Relaxed crystal structures

RbSrF3 (R3c), relaxed in r2SCAN:
{"group": "R3c", "cell": {"a": 6.627, "c": 16.074}, "sites": [["Rb", "6a", 0, 0, 0], ["Sr", "6a", 0, 0, 0.2361], ["F", "18b", 0.0928, 0.3467, 0.3119]]}

RbPaF6 (Fm-3m), relaxed in r2SCAN:
{"group": "Fm-3m", "cell": {"a": 9.826}, "sites": [["Rb", "4b", 0.5, 0.5, 0.5], ["Pa", "4a", 0, 0, 0], ["F", "24e", 0.214, 0, 0]]}

CsSrF3 (Fd-3m), relaxed in r2SCAN:
{"group": "Fd-3m", "origin": 2, "cell": {"a": 12.381}, "sites": [["Sr", "16c", 0, 0, 0], ["Cs", "16d", 0.5, 0.5, 0.5], ["F", "48f", 0.3321, 0.125, 0.125]]}

Cs2SrF4 (I4/mmm), relaxed in HSE06:
{"group": "I4/mmm", "cell": {"a": 4.764, "c": 15.038}, "sites": [["Sr", "2a", 0, 0, 0], ["Cs", "4e", 0, 0, 0.3508], ["F", "4c", 0, 0.5, 0], ["F", "4e", 0, 0, 0.1602]]}

Rb2RaF4 (Pbam), relaxed in r2SCAN:
{"group": "Pbam", "cell": {"a": 6.819, "b": 10.466, "c": 4.389}, "sites": [["Ra", "2a", 0, 0, 0], ["Rb", "4h", 0.0455, 0.3137, 0.5], ["F", "4h", 0.2198, 0.0342, 0.5], ["F", "4g", 0.3043, 0.2774, 0]]}

Cs2SrF4 (Cmcm), relaxed in PBEsol:
{"group": "Cmcm", "cell": {"a": 4.691, "b": 20.566, "c": 6.774}, "sites": [["Sr", "4c", 0, 0.0817, 0.25], ["Cs", "4c", 0, 0.4226, 0.25], ["Cs", "4c", 0, 0.7269, 0.25], ["F", "4a", 0, 0, 0], ["F", "4c", 0, 0.573, 0.25], ["F", "8f", 0, 0.1661, 0.4888]]}

Cs2SrF4 (Cmce), relaxed in PBEsol:
{"group": "Cmce", "cell": {"a": 6.574, "b": 14.668, "c": 6.804}, "sites": [["Sr", "4a", 0, 0, 0], ["Cs", "8f", 0, 0.3511, 0.0151], ["F", "8e", 0.25, 0.0157, 0.25], ["F", "8f", 0, 0.1607, 0.9467]]}

Cs5Sr2F9 (C2/m), relaxed in r2SCAN:
{"group": "C2/m", "cell": {"a": 15.727, "b": 4.701, "c": 10.682, "beta": 98.37}, "sites": [["Sr", "4i", 0.0653, 0, 0.2171], ["Cs", "2d", 0, 0.5, 0.5], ["Cs", "4i", 0.6265, 0, 0.9387], ["Cs", "4i", 0.7543, 0, 0.331], ["F", "2a", 0, 0, 0], ["F", "4i", 0.5609, 0, 0.2138], ["F", "4i", 0.9253, 0, 0.2761], ["F", "4i", 0.2025, 0, 0.1383], ["F", "4i", 0.1418, 0, 0.4263]]}

RbSnF3 (P63mc), relaxed in PBEsol:
{"group": "P6_3mc", "cell": {"a": 6.612, "c": 7.433}, "sites": [["Rb", "2a", 0, 0, 0], ["Sn", "2b", "1/3", "2/3", 0.111], ["F", "6c", 0.1836, 0.8164, 0.2598]]}

RbSnF3 (P31c), relaxed in PBEsol:
{"group": "P31c", "cell": {"a": 6.58, "c": 13.123}, "sites": [["Rb", "2b", "1/3", "2/3", 0.115], ["Rb", "2b", "1/3", "2/3", 0.409], ["Sn", "2a", 0, 0, 0.0976], ["Sn", "2b", "2/3", "1/3", 0.3318], ["F", "6c", 0.2557, -0.0026, 0.0088], ["F", "6c", 0.5431, 0.032, 0.2486]]}

RbSnF3 (P31c), relaxed in r2SCAN:
{"group": "P31c", "cell": {"a": 6.572, "c": 13.181}, "sites": [["Rb", "2b", "1/3", "2/3", 0.115], ["Rb", "2b", "1/3", "2/3", 0.4127], ["Sn", "2a", 0, 0, 0.1085], ["Sn", "2b", "2/3", "1/3", 0.3321], ["F", "6c", 0.2587, 0.0125, 0.0186], ["F", "6c", 0.5327, 0.0347, 0.249]]}
